Relaxed structures: Ni2PtAg3Bi6

Biaxial strain was applied to Ni2PtAg3Bi6 in the (0001) plane. Positive strain is tensile. The atoms and the rest of the lattice relaxed, so that the only stress is the imposed one.

Ni2PtAg3Bi6 (R-3), relaxed in r2SCAN+SOC:
{"group": "R-3", "cell": {"a": 7.532, "c": 17.069}, "sites": [["Ag", "3b", 0, 0, 0.5], ["Ag", "6c", 0, 0, 0.1672], ["Bi", "18f", 0.0003, 0.6564, 0.0694], ["Ni", "6c", 0, 0, 0.333], ["Pt", "3a", 0, 0, 0]]}

Ni2PtAg3Bi6 (R-3), relaxed in HSE06:
{"group": "R-3", "cell": {"a": 7.498, "c": 17.157}, "sites": [["Ag", "3b", 0, 0, 0.5], ["Ag", "6c", 0, 0, 0.167], ["Bi", "18f", 0.0004, 0.656, 0.068], ["Ni", "6c", 0, 0, 0.333], ["Pt", "3a", 0, 0, 0]]}

Ni2PtAg3Bi6 (R-3), -1% biaxial strain in the (0001) plane, relaxed in r2SCAN:
{"group": "R-3", "cell": {"a": 7.466, "c": 17.197}, "sites": [["Ag", "3b", 0, 0, 0.5], ["Ag", "6c", 0, 0, 0.1668], ["Bi", "18f", 0.0002, 0.6556, 0.0691], ["Ni", "6c", 0, 0, 0.333], ["Pt", "3a", 0, 0, 0]]}

Ni2PtAg3Bi6 (R-3), -1% biaxial strain in the (0001) plane, relaxed in PBEsol:
{"group": "R-3", "cell": {"a": 7.436, "c": 16.824}, "sites": [["Ag", "3b", 0, 0, 0.5], ["Ag", "6c", 0, 0, 0.1672], ["Bi", "18f", 0.0002, 0.656, 0.0704], ["Ni", "6c", 0, 0, 0.3331], ["Pt", "3a", 0, 0, 0]]}

Ni2PtAg3Bi6 (R-3), -1% biaxial strain in the (0001) plane, relaxed in r2SCAN+SOC:
{"group": "R-3", "cell": {"a": 7.457, "c": 17.277}, "sites": [["Ag", "3b", 0, 0, 0.5], ["Ag", "6c", 0, 0, 0.1664], ["Bi", "18f", 0.0001, 0.6557, 0.0695], ["Ni", "6c", 0, 0, 0.3329], ["Pt", "3a", 0, 0, 0]]}

Ni2PtAg3Bi6 (R-3), -1% biaxial strain in the (0001) plane, relaxed in HSE06:
{"group": "R-3", "cell": {"a": 7.424, "c": 17.363}, "sites": [["Ag", "3b", 0, 0, 0.5], ["Ag", "6c", 0, 0, 0.1662], ["Bi", "18f", 0.0001, 0.6553, 0.0681], ["Ni", "6c", 0, 0, 0.333], ["Pt", "3a", 0, 0, 0]]}

Ni2PtAg3Bi6 (R-3), -0.5% biaxial strain in the (0001) plane, relaxed in r2SCAN:
{"group": "R-3", "cell": {"a": 7.504, "c": 17.094}, "sites": [["Ag", "3b", 0, 0, 0.5], ["Ag", "6c", 0, 0, 0.1672], ["Bi", "18f", 0.0003, 0.656, 0.069], ["Ni", "6c", 0, 0, 0.333], ["Pt", "3a", 0, 0, 0]]}

Ni2PtAg3Bi6 (R-3), -0.5% biaxial strain in the (0001) plane, relaxed in PBEsol:
{"group": "R-3", "cell": {"a": 7.473, "c": 16.728}, "sites": [["Ag", "3b", 0, 0, 0.5], ["Ag", "6c", 0, 0, 0.1676], ["Bi", "18f", 0.0003, 0.6563, 0.0704], ["Ni", "6c", 0, 0, 0.3332], ["Pt", "3a", 0, 0, 0]]}

Ni2PtAg3Bi6 (R-3), -0.5% biaxial strain in the (0001) plane, relaxed in r2SCAN+SOC:
{"group": "R-3", "cell": {"a": 7.495, "c": 17.17}, "sites": [["Ag", "3b", 0, 0, 0.5], ["Ag", "6c", 0, 0, 0.1668], ["Bi", "18f", 0.0002, 0.6561, 0.0694], ["Ni", "6c", 0, 0, 0.3329], ["Pt", "3a", 0, 0, 0]]}

Ni2PtAg3Bi6 (R-3), -0.5% biaxial strain in the (0001) plane, relaxed in HSE06:
{"group": "R-3", "cell": {"a": 7.461, "c": 17.257}, "sites": [["Ag", "3b", 0, 0, 0.5], ["Ag", "6c", 0, 0, 0.1666], ["Bi", "18f", 0.0003, 0.6557, 0.0681], ["Ni", "6c", 0, 0, 0.333], ["Pt", "3a", 0, 0, 0]]}

Ni2PtAg3Bi6 (R-3), +0.5% biaxial strain in the (0001) plane, relaxed in r2SCAN:
{"group": "R-3", "cell": {"a": 7.58, "c": 16.904}, "sites": [["Ag", "3b", 0, 0, 0.5], ["Ag", "6c", 0, 0, 0.1679], ["Bi", "18f", 0.0005, 0.6566, 0.0689], ["Ni", "6c", 0, 0, 0.3331], ["Pt", "3a", 0, 0, 0]]}

Ni2PtAg3Bi6 (R-3), +0.5% biaxial strain in the (0001) plane, relaxed in PBEsol:
{"group": "R-3", "cell": {"a": 7.548, "c": 16.551}, "sites": [["Ag", "3b", 0, 0, 0.5], ["Ag", "6c", 0, 0, 0.1683], ["Bi", "18f", 0.0004, 0.657, 0.0703], ["Ni", "6c", 0, 0, 0.3333], ["Pt", "3a", 0, 0, 0]]}

Ni2PtAg3Bi6 (R-3), +0.5% biaxial strain in the (0001) plane, relaxed in r2SCAN+SOC:
{"group": "R-3", "cell": {"a": 7.57, "c": 16.972}, "sites": [["Ag", "3b", 0, 0, 0.5], ["Ag", "6c", 0, 0, 0.1676], ["Bi", "18f", 0.0004, 0.6568, 0.0693], ["Ni", "6c", 0, 0, 0.333], ["Pt", "3a", 0, 0, 0]]}

Ni2PtAg3Bi6 (R-3), +0.5% biaxial strain in the (0001) plane, relaxed in HSE06:
{"group": "R-3", "cell": {"a": 7.536, "c": 17.06}, "sites": [["Ag", "3b", 0, 0, 0.5], ["Ag", "6c", 0, 0, 0.1673], ["Bi", "18f", 0.0004, 0.6563, 0.0679], ["Ni", "6c", 0, 0, 0.3331], ["Pt", "3a", 0, 0, 0]]}

Ni2PtAg3Bi6 (R-3), +1% biaxial strain in the (0001) plane, relaxed in r2SCAN:
{"group": "R-3", "cell": {"a": 7.617, "c": 16.816}, "sites": [["Ag", "3b", 0, 0, 0.5], ["Ag", "6c", 0, 0, 0.1682], ["Bi", "18f", 0.0005, 0.6569, 0.0688], ["Ni", "6c", 0, 0, 0.3332], ["Pt", "3a", 0, 0, 0]]}

Ni2PtAg3Bi6 (R-3), +1% biaxial strain in the (0001) plane, relaxed in PBEsol:
{"group": "R-3", "cell": {"a": 7.586, "c": 16.47}, "sites": [["Ag", "3b", 0, 0, 0.5], ["Ag", "6c", 0, 0, 0.1686], ["Bi", "18f", 0.0005, 0.6572, 0.0703], ["Ni", "6c", 0, 0, 0.3334], ["Pt", "3a", 0, 0, 0]]}

Ni2PtAg3Bi6 (R-3), +1% biaxial strain in the (0001) plane, relaxed in r2SCAN+SOC:
{"group": "R-3", "cell": {"a": 7.608, "c": 16.881}, "sites": [["Ag", "3b", 0, 0, 0.5], ["Ag", "6c", 0, 0, 0.1679], ["Bi", "18f", 0.0005, 0.6571, 0.0692], ["Ni", "6c", 0, 0, 0.3331], ["Pt", "3a", 0, 0, 0]]}

Ni2PtAg3Bi6 (R-3), +1% biaxial strain in the (0001) plane, relaxed in HSE06:
{"group": "R-3", "cell": {"a": 7.574, "c": 16.969}, "sites": [["Ag", "3b", 0, 0, 0.5], ["Ag", "6c", 0, 0, 0.1676], ["Bi", "18f", 0.0005, 0.6566, 0.0677], ["Ni", "6c", 0, 0, 0.3332], ["Pt", "3a", 0, 0, 0]]}

Ni2PtAg3Bi6 (R-3), +1% biaxial strain in the (0001) plane, other dimensions held, relaxed in r2SCAN:
{"group": "R-3", "cell": {"a": 7.617, "c": 16.996}, "sites": [["Ag", "3b", 0, 0, 0.5], ["Ag", "6c", 0, 0, 0.1679], ["Bi", "18f", 0.0005, 0.6567, 0.0684], ["Ni", "6c", 0, 0, 0.3331], ["Pt", "3a", 0, 0, 0]]}

Ni2PtAg3Bi6 (R-3), +1% biaxial strain in the (0001) plane, other dimensions held, relaxed in PBEsol:
{"group": "R-3", "cell": {"a": 7.586, "c": 16.637}, "sites": [["Ag", "3b", 0, 0, 0.5], ["Ag", "6c", 0, 0, 0.1683], ["Bi", "18f", 0.0004, 0.6571, 0.0699], ["Ni", "6c", 0, 0, 0.3333], ["Pt", "3a", 0, 0, 0]]}

Ni2PtAg3Bi6 (R-3), +1% biaxial strain in the (0001) plane, other dimensions held, relaxed in r2SCAN+SOC:
{"group": "R-3", "cell": {"a": 7.608, "c": 17.068}, "sites": [["Ag", "3b", 0, 0, 0.5], ["Ag", "6c", 0, 0, 0.1675], ["Bi", "18f", 0.0005, 0.6569, 0.0688], ["Ni", "6c", 0, 0, 0.333], ["Pt", "3a", 0, 0, 0]]}

Ni2PtAg3Bi6 (R-3), +1% biaxial strain in the (0001) plane, other dimensions held, relaxed in HSE06:
{"group": "R-3", "cell": {"a": 7.574, "c": 17.153}, "sites": [["Ag", "3b", 0, 0, 0.5], ["Ag", "6c", 0, 0, 0.1673], ["Bi", "18f", 0.0004, 0.6565, 0.0674], ["Ni", "6c", 0, 0, 0.3331], ["Pt", "3a", 0, 0, 0]]}
